Relaxed point defects in Ni7PtSi8 (P-1)

Each is one defect in a periodic cell, named by the atoms that it adds and removes. Nearby atoms may have rearranged, and its site needn't be the most stable one. Unless it was free, the lattice is the bulk crystal's, which may come from another functional.

One Ni vacancy (Ni27Pt4Si32), relaxed in r2SCAN:
63
Lattice="-4.1587 3.8313 -6.7451 4.1483 -3.8359 -6.7494 -7.0043 -7.6241 -0.0017" pbc="T T T"
Si -6.738 -6.665 -12.611
Si -3.35 -2.807 -12.648
Ni -6.05 -5.015 -10.973
Ni -2.603 -1.197 -10.976
Si -3.783 -4.825 -10.94
Ni -4.796 -2.667 -10.896
Si -0.319 -0.949 -10.921
Ni -1.33 1.159 -10.948
Si -2.915 0.416 -9.356
Ni -5.692 -8.798 -9.321
Si -2.225 -7.228 -9.347
Si -6.702 -6.605 -9.288
Ni -4.445 -6.42 -9.314
Si 1.272 -3.465 -9.275
Si -6.357 -3.441 -9.286
Si -3.194 -2.874 -9.298
Ni -0.92 -2.626 -9.285
Ni -2.198 -4.98 -9.213
Si -4.229 -8.04 -7.67
Ni -0.624 -6.472 -7.656
Si -4.901 -0.402 -7.676
Pt -1.894 -8.829 -7.56
Ni -6.078 -5 -7.61
Ni 1.572 -5.024 -7.604
Si -3.774 -4.766 -7.551
Si -8.303 -4.171 -7.579
Si -0.681 -4.205 -7.568
Ni -4.848 -2.666 -7.6
Ni 2.812 -2.695 -7.611
Pt -2.549 -1.192 -7.585
Si -0.187 -0.998 -7.603
Ni -1.301 1.194 -7.628
Ni -5.713 -8.819 -5.879
Si -6.822 -6.613 -5.901
Pt -4.436 -6.436 -5.903
Ni -9.835 -4.936 -5.891
Si 1.273 -3.458 -5.911
Si -6.374 -3.426 -5.912
Si -3.156 -2.961 -5.88
Ni -8.586 -2.601 -5.877
Ni -0.914 -2.629 -5.891
Ni -6.367 -1.17 -5.878
Pt -5.123 1.206 -5.899
Si -2.081 -7.074 -5.848
Si -2.778 0.409 -5.822
Ni -6.085 -5.004 -4.224
Si -3.796 -4.769 -4.237
Si -8.291 -4.173 -4.221
Si -0.685 -4.207 -4.247
Ni -4.819 -2.656 -4.226
Ni -2.551 -1.22 -4.199
Si -0.292 -1.002 -4.212
Ni -1.317 1.17 -4.173
Si -4.101 -8.054 -4.149
Si -4.776 -0.424 -4.141
Si -6.689 -6.668 -2.569
Ni -2.195 -4.983 -2.628
Si -3.196 -2.806 -2.554
Ni -0.945 -2.596 -2.555
Ni -5.684 -8.787 -2.535
Ni -4.414 -6.437 -2.518
Si -3.674 -4.816 -0.874
Si -0.282 -0.956 -0.879

One Pt vacancy (Ni28Pt3Si32), relaxed in r2SCAN:
63
Lattice="-4.1587 3.8313 -6.7451 4.1483 -3.8359 -6.7494 -7.0043 -7.6241 -0.0017" pbc="T T T"
Si -3.298 -2.813 -12.653
Si -6.739 -6.694 -12.624
Si -3.796 -4.798 -10.958
Ni -1.329 1.12 -10.964
Ni -6.064 -5.047 -10.946
Ni -4.811 -2.639 -10.943
Ni -2.578 -1.192 -10.882
Si -0.295 -0.995 -10.926
Si -2.257 -7.213 -9.35
Si -6.719 -6.649 -9.276
Ni -4.462 -6.414 -9.326
Ni -2.197 -4.958 -9.273
Si 1.28 -3.485 -9.308
Si -6.377 -3.441 -9.292
Si -3.214 -2.777 -9.258
Ni -0.94 -2.625 -9.256
Ni 1.274 -1.197 -9.271
Si -2.847 0.323 -9.162
Si -4.254 -8.035 -7.676
Si -4.662 -0.473 -7.688
Pt -1.9 -8.84 -7.597
Ni -0.648 -6.451 -7.628
Ni -6.086 -5.006 -7.613
Ni 1.563 -5.028 -7.611
Si -3.795 -4.756 -7.63
Si -8.303 -4.172 -7.589
Si -0.649 -4.182 -7.587
Ni -4.831 -2.687 -7.598
Ni 2.803 -2.702 -7.609
Si -0.431 -1.031 -7.599
Ni -1.3 1.16 -7.619
Si -2.718 0.316 -6
Si -6.826 -6.648 -5.901
Pt -4.464 -6.44 -5.888
Ni -9.829 -4.974 -5.913
Ni -2.184 -4.942 -5.912
Si 1.288 -3.475 -5.886
Si -6.373 -3.447 -5.896
Si -3.237 -2.766 -5.924
Ni -8.593 -2.618 -5.866
Ni -0.944 -2.629 -5.909
Ni -6.354 -1.189 -5.877
Ni 1.261 -1.206 -5.93
Pt -5.09 1.173 -5.925
Si -2.123 -7.232 -5.827
Ni -2.555 -1.206 -4.296
Si -4.128 -8.092 -4.15
Ni -6.086 -5.015 -4.206
Si -3.787 -4.741 -4.18
Si -8.312 -4.209 -4.213
Si -0.636 -4.187 -4.224
Ni -4.816 -2.656 -4.19
Si -0.285 -1.055 -4.223
Ni -1.321 1.141 -4.179
Si -4.77 -0.41 -4.144
Si -6.704 -6.7 -2.574
Ni -0.938 -2.609 -2.553
Ni -5.695 -8.832 -2.528
Ni -4.424 -6.443 -2.549
Ni -2.162 -4.986 -2.548
Si -3.179 -2.802 -2.534
Si -3.681 -4.827 -0.85
Si -0.297 -0.96 -0.884

One Si vacancy (Ni28Pt4Si31), relaxed in r2SCAN:
63
Lattice="-4.1587 3.8313 -6.7451 4.1483 -3.8359 -6.7494 -7.0043 -7.6241 -0.0017" pbc="T T T"
Si -3.406 -2.78 -12.652
Si -6.734 -6.667 -12.611
Ni -6.081 -5.114 -10.955
Si -3.846 -4.807 -10.986
Ni -2.581 -1.185 -10.958
Ni -4.813 -2.66 -10.891
Si -0.304 -0.96 -10.914
Ni -1.317 1.153 -10.943
Si -2.906 0.434 -9.356
Ni -5.68 -8.781 -9.294
Si -2.227 -7.245 -9.29
Si -6.696 -6.611 -9.277
Ni -4.434 -6.432 -9.298
Ni -2.213 -4.989 -9.292
Si -6.353 -3.466 -9.343
Si 1.272 -3.448 -9.271
Si -3.211 -2.878 -9.324
Ni -0.93 -2.635 -9.268
Ni -0.63 -6.468 -7.684
Si -4.904 -0.4 -7.669
Si -4.169 -8.023 -7.618
Ni -6.079 -4.993 -7.64
Ni 1.584 -5.014 -7.621
Si -3.776 -4.817 -7.601
Si -8.29 -4.171 -7.598
Si -0.658 -4.221 -7.569
Ni -4.831 -2.687 -7.616
Ni 2.814 -2.699 -7.611
Pt -2.56 -1.193 -7.589
Si -0.193 -1.004 -7.591
Ni -1.303 1.19 -7.625
Pt -1.921 -8.874 -7.541
Si -6.812 -6.592 -5.902
Pt -4.484 -6.458 -5.896
Ni -9.839 -4.942 -5.894
Ni -2.189 -4.945 -5.903
Si -6.357 -3.447 -5.913
Si 1.303 -3.45 -5.908
Si -3.216 -2.887 -5.873
Ni -8.58 -2.613 -5.886
Ni -0.92 -2.615 -5.883
Ni -6.367 -1.186 -5.873
Ni 1.285 -1.192 -5.87
Pt -5.146 1.198 -5.898
Si -2.79 0.412 -5.82
Si -4.044 -8.042 -4.203
Ni -6.087 -4.993 -4.192
Si -3.788 -4.807 -4.206
Si -8.283 -4.168 -4.215
Si -0.651 -4.226 -4.245
Ni -4.81 -2.673 -4.204
Ni -2.562 -1.216 -4.192
Si -0.299 -1 -4.217
Ni -1.313 1.173 -4.172
Si -4.781 -0.421 -4.144
Ni -5.678 -8.764 -2.553
Si -6.683 -6.64 -2.553
Ni -2.203 -4.999 -2.569
Ni -0.947 -2.604 -2.574
Ni -4.4 -6.45 -2.543
Si -3.199 -2.817 -2.536
Si -0.278 -0.96 -0.886
Si -3.723 -4.79 -0.829
